Relaxed crystal structures

Tl3Bi (P63/mmc), relaxed in r2SCAN+rVV10:
{"group": "P6_3/mmc", "cell": {"a": 7.256, "c": 5.386}, "sites": [["Tl", "6h", 0.8314, 0.6628, 0.25], ["Bi", "2c", "1/3", "2/3", 0.25]]}

ScZn3 (P63/mmc), relaxed in r2SCAN+rVV10:
{"group": "P6_3/mmc", "cell": {"a": 5.836, "c": 4.311}, "sites": [["Sc", "2c", "1/3", "2/3", 0.25], ["Zn", "6h", 0.8428, 0.6856, 0.25]]}

Mg3Cd (P63/mmc), relaxed in r2SCAN+rVV10:
{"group": "P6_3/mmc", "cell": {"a": 6.269, "c": 4.952}, "sites": [["Mg", "6h", 0.8316, 0.6632, 0.25], ["Cd", "2c", "1/3", "2/3", 0.25]]}

BaTl3 (P63/mmc), relaxed in revTPSS:
{"group": "P6_3/mmc", "cell": {"a": 7.573, "c": 5.185}, "sites": [["Ba", "2c", "1/3", "2/3", 0.25], ["Tl", "6h", 0.8514, 0.7028, 0.25]]}

CaMg (Pm-3m), relaxed in r2SCAN+rVV10:
{"group": "Pm-3m", "cell": {"a": 3.955}, "sites": [["Ca", "1a", 0, 0, 0], ["Mg", "1b", 0.5, 0.5, 0.5]]}
